Relaxed structures from a DFT study of SiHBr3 adsorbed on W(110)

They can include metastable forms and reference structures, such as a clean host or a free molecule. Learned potentials proposed many of the starting structures, and made any amorphous part.

A slab (Br3HSiW64), relaxed in rev-vdW-DF2 with the first 32 atoms held:
69
Lattice="10.9878 0 0 -3.6626 10.3594 0 0 0 25" pbc="T T F"
W 0 0 6
W 2.747 0 6
W 5.494 0 6
W 8.241 0 6
W -0.916 2.59 6
W 1.831 2.59 6
W 4.578 2.59 6
W 7.325 2.59 6
W -1.831 5.18 6
W 0.916 5.18 6
W 3.663 5.18 6
W 6.41 5.18 6
W -2.747 7.769 6
W 0 7.769 6
W 2.747 7.769 6
W 5.494 7.769 6
W 0.916 1.295 8.243
W 3.663 1.295 8.243
W 6.41 1.295 8.243
W 9.156 1.295 8.243
W 0 3.885 8.243
W 2.747 3.885 8.243
W 5.494 3.885 8.243
W 8.241 3.885 8.243
W -0.916 6.475 8.243
W 1.831 6.475 8.243
W 4.578 6.475 8.243
W 7.325 6.475 8.243
W -1.831 9.064 8.243
W 0.916 9.064 8.243
W 3.663 9.064 8.243
W 6.41 9.064 8.243
W 0.001 0 10.488
W 2.749 0 10.486
W 1.831 2.59 10.494
W 4.579 2.588 10.486
W 7.326 2.593 10.48
W 10.07 2.591 10.491
W -1.831 5.18 10.485
W 0.915 5.181 10.491
W 3.663 5.179 10.488
W 6.403 5.186 10.488
W -0.002 7.769 10.48
W 2.755 7.766 10.495
W 5.484 7.776 10.498
W 8.233 7.774 10.488
W 1.836 10.356 10.484
W 4.585 10.354 10.495
W 6.409 1.315 12.64
W 9.162 1.322 12.64
W 5.489 3.867 12.644
W 1.808 6.461 12.64
W 7.345 6.462 12.627
W -1.815 9.076 12.644
W 0.897 9.06 12.64
W 0.927 1.308 12.655
W 3.667 1.292 12.663
W -0.003 3.888 12.668
W 2.739 3.871 12.655
W 8.237 3.888 12.656
W -0.919 6.478 12.657
W 4.568 6.459 12.708
W 3.653 9.072 12.694
W 6.422 9.08 12.708
Br 4.653 6.106 15.482
Br 6.779 9.121 15.481
Br 3.156 9.417 15.462
Si 4.876 8.204 16.329
H 4.896 8.183 17.823

A slab (Br3HSiW64), relaxed in rev-vdW-DF2 with the first 32 atoms held:
69
Lattice="10.9878 0 0 -3.6626 10.3594 0 0 0 25" pbc="T T F"
W 0 0 6
W 2.747 0 6
W 5.494 0 6
W 8.241 0 6
W -0.916 2.59 6
W 1.831 2.59 6
W 4.578 2.59 6
W 7.325 2.59 6
W -1.831 5.18 6
W 0.916 5.18 6
W 3.663 5.18 6
W 6.41 5.18 6
W -2.747 7.769 6
W 0 7.769 6
W 2.747 7.769 6
W 5.494 7.769 6
W 0.916 1.295 8.243
W 3.663 1.295 8.243
W 6.41 1.295 8.243
W 9.156 1.295 8.243
W 0 3.885 8.243
W 2.747 3.885 8.243
W 5.494 3.885 8.243
W 8.241 3.885 8.243
W -0.916 6.475 8.243
W 1.831 6.475 8.243
W 4.578 6.475 8.243
W 7.325 6.475 8.243
W -1.831 9.064 8.243
W 0.916 9.064 8.243
W 3.663 9.064 8.243
W 6.41 9.064 8.243
W 0 -0.001 10.488
W 2.74 0.006 10.488
W 5.494 0 10.485
W 8.239 0.002 10.491
W -0.908 2.586 10.495
W 1.822 2.597 10.498
W 4.571 2.594 10.488
W 7.323 2.589 10.48
W -1.827 5.176 10.484
W 0.922 5.174 10.495
W 3.664 5.18 10.488
W 6.412 5.18 10.486
W -2.747 7.768 10.486
W 0 7.772 10.48
W 2.745 7.77 10.491
W 5.494 7.77 10.494
W 3.682 1.281 12.627
W 9.133 1.281 12.64
W 5.509 3.895 12.644
W 8.222 3.88 12.64
W -0.917 6.494 12.64
W 1.836 6.502 12.64
W -1.836 9.047 12.643
W 0.905 1.279 12.708
W 6.405 1.298 12.657
W -0.011 3.892 12.694
W 2.759 3.9 12.707
W 4.589 6.487 12.656
W 7.329 6.472 12.663
W 0.911 9.067 12.657
W 3.659 9.067 12.668
W 6.401 9.05 12.655
Br 0.988 0.931 15.486
Br 3.119 3.941 15.481
Br -0.501 4.239 15.461
Si 1.217 3.028 16.334
H 1.236 3.004 17.828

A slab (Br3HSiW64), relaxed in rev-vdW-DF2 with the first 32 atoms held:
69
Lattice="10.9878 0 0 -3.6626 10.3594 0 0 0 25" pbc="T T F"
W 0 0 6
W 2.747 0 6
W 5.494 0 6
W 8.241 0 6
W -0.916 2.59 6
W 1.831 2.59 6
W 4.578 2.59 6
W 7.325 2.59 6
W -1.831 5.18 6
W 0.916 5.18 6
W 3.663 5.18 6
W 6.41 5.18 6
W -2.747 7.769 6
W 0 7.769 6
W 2.747 7.769 6
W 5.494 7.769 6
W 0.916 1.295 8.243
W 3.663 1.295 8.243
W 6.41 1.295 8.243
W 9.156 1.295 8.243
W 0 3.885 8.243
W 2.747 3.885 8.243
W 5.494 3.885 8.243
W 8.241 3.885 8.243
W -0.916 6.475 8.243
W 1.831 6.475 8.243
W 4.578 6.475 8.243
W 7.325 6.475 8.243
W -1.831 9.064 8.243
W 0.916 9.064 8.243
W 3.663 9.064 8.243
W 6.41 9.064 8.243
W 2.744 0.001 10.496
W 5.495 0.005 10.49
W 8.242 -0.001 10.498
W -0.906 2.594 10.481
W 1.832 2.585 10.488
W 4.587 2.59 10.487
W 7.334 2.588 10.492
W -1.831 5.178 10.487
W 0.912 5.183 10.482
W 3.663 5.18 10.489
W 6.41 5.181 10.486
W 0 7.772 10.486
W 2.73 7.771 10.478
W 5.485 7.776 10.496
W 8.232 7.77 10.486
W 7.318 10.356 10.496
W 0.007 3.902 12.646
W 2.751 3.924 12.63
W 1.842 6.467 12.648
W 7.296 6.455 12.649
W -1.881 9.062 12.644
W 0.919 1.329 12.688
W 3.688 1.3 12.675
W 6.369 1.337 12.654
W 9.151 1.322 12.683
W 5.506 3.896 12.662
W 8.237 3.872 12.659
W -0.915 6.441 12.65
W 4.576 6.465 12.651
W 6.459 9.012 12.686
W 0.946 9.053 12.676
W 3.628 9.069 12.686
Br 5.143 9.957 14.774
Br -0.537 8.319 14.916
Br 2.171 1.528 15.081
Si -1.895 9.852 16.491
H -0.558 10.134 17.198

A slab (Br3HSiW64), relaxed in rev-vdW-DF2 with the first 32 atoms held:
69
Lattice="10.9878 0 0 -3.6626 10.3594 0 0 0 25" pbc="T T F"
W 0 0 6
W 2.747 0 6
W 5.494 0 6
W 8.241 0 6
W -0.916 2.59 6
W 1.831 2.59 6
W 4.578 2.59 6
W 7.325 2.59 6
W -1.831 5.18 6
W 0.916 5.18 6
W 3.663 5.18 6
W 6.41 5.18 6
W -2.747 7.769 6
W 0 7.769 6
W 2.747 7.769 6
W 5.494 7.769 6
W 0.916 1.295 8.243
W 3.663 1.295 8.243
W 6.41 1.295 8.243
W 9.156 1.295 8.243
W 0 3.885 8.243
W 2.747 3.885 8.243
W 5.494 3.885 8.243
W 8.241 3.885 8.243
W -0.916 6.475 8.243
W 1.831 6.475 8.243
W 4.578 6.475 8.243
W 7.325 6.475 8.243
W -1.831 9.064 8.243
W 0.916 9.064 8.243
W 3.663 9.064 8.243
W 6.41 9.064 8.243
W 0.019 0.005 10.467
W 8.25 0 10.502
W -0.902 2.587 10.487
W 1.848 2.577 10.491
W 4.585 2.589 10.499
W 7.34 2.612 10.452
W 0.911 5.174 10.488
W 3.658 5.169 10.471
W 6.397 5.193 10.491
W 9.151 5.172 10.475
W -0.016 7.753 10.472
W 2.746 7.772 10.508
W 5.478 7.785 10.498
W 8.233 7.773 10.498
W -0.903 10.35 10.511
W 1.841 10.357 10.487
W 9.214 1.3 12.646
W 8.24 3.903 12.647
W 1.864 6.42 12.641
W 7.341 6.425 12.634
W 0.95 1.288 12.654
W 3.7 1.309 12.725
W 6.458 1.374 12.676
W 0.025 3.887 12.654
W 2.765 3.869 12.662
W 5.47 3.923 12.653
W -0.905 6.433 12.667
W 4.555 6.475 12.697
W 0.894 8.997 12.716
W -1.918 9.098 12.683
W 6.405 9.085 12.681
W 3.58 9.099 12.764
H 7.921 2.225 13.748
Si 5.536 0.052 14.491
Br -0.696 8.057 14.765
Br 5.036 8.127 14.79
Br 1.817 10.323 16.732

A slab (Br3HSiW64), relaxed in rev-vdW-DF2 with the first 32 atoms held:
69
Lattice="10.9878 0 0 -3.6626 10.3594 0 0 0 25" pbc="T T F"
W 0 0 6
W 2.747 0 6
W 5.494 0 6
W 8.241 0 6
W -0.916 2.59 6
W 1.831 2.59 6
W 4.578 2.59 6
W 7.325 2.59 6
W -1.831 5.18 6
W 0.916 5.18 6
W 3.663 5.18 6
W 6.41 5.18 6
W -2.747 7.769 6
W 0 7.769 6
W 2.747 7.769 6
W 5.494 7.769 6
W 0.916 1.295 8.243
W 3.663 1.295 8.243
W 6.41 1.295 8.243
W 9.156 1.295 8.243
W 0 3.885 8.243
W 2.747 3.885 8.243
W 5.494 3.885 8.243
W 8.241 3.885 8.243
W -0.916 6.475 8.243
W 1.831 6.475 8.243
W 4.578 6.475 8.243
W 7.325 6.475 8.243
W -1.831 9.064 8.243
W 0.916 9.064 8.243
W 3.663 9.064 8.243
W 6.41 9.064 8.243
W 0 0.002 10.486
W 2.747 0 10.494
W 5.496 -0.001 10.491
W 1.829 2.59 10.486
W 4.577 2.59 10.488
W 7.319 2.596 10.495
W 10.068 2.593 10.484
W 0.918 5.181 10.48
W 3.67 5.176 10.488
W 6.419 5.173 10.498
W 9.149 5.184 10.495
W -2.747 7.771 10.488
W 0.001 7.768 10.491
W 2.747 7.77 10.485
W 5.5 7.764 10.488
W 4.578 10.356 10.48
W 6.405 1.268 12.64
W 9.158 1.276 12.64
W 0.019 3.89 12.64
W 2.732 3.874 12.644
W -0.892 6.488 12.64
W 4.559 6.488 12.627
W 6.414 9.082 12.644
W 0.912 1.298 12.663
W 3.652 1.282 12.655
W 5.482 3.87 12.709
W 8.251 3.877 12.693
W 1.835 6.471 12.657
W 7.335 6.491 12.709
W -1.823 9.079 12.655
W 0.919 9.062 12.668
W 3.667 9.062 12.657
Br 8.748 3.528 15.459
Br 5.126 3.831 15.485
Br 7.253 6.84 15.485
Si 7.03 4.742 16.329
H 7.002 4.761 17.823
